Relaxed structures from a DFT study of the gas-phase protolysis SiH(CH3)3 + N2H4 → SiH(CH3)2(NHNH2) + CH4

They can include metastable forms and fragments. Learned potentials proposed many of the starting structures.

A free molecule (2 C, 10 H, 2 N and 1 Si atoms, singlet), relaxed in ωB97X-D3(BJ):
15
pbc="F F F"
C 0.32 0.506 -1.735
H 1.067 1.299 -1.892
H -0.68 0.97 -1.732
H 0.368 -0.184 -2.593
Si 0.612 -0.403 -0.125
H 2.004 -0.943 -0.098
C -0.643 -1.773 0.04
H -0.631 -2.434 -0.842
H -0.452 -2.383 0.936
H -1.653 -1.34 0.129
N 0.537 0.638 1.256
H 1.357 1.05 1.679
N -0.672 1.357 1.423
H -0.561 2.332 1.166
H -0.975 1.309 2.389
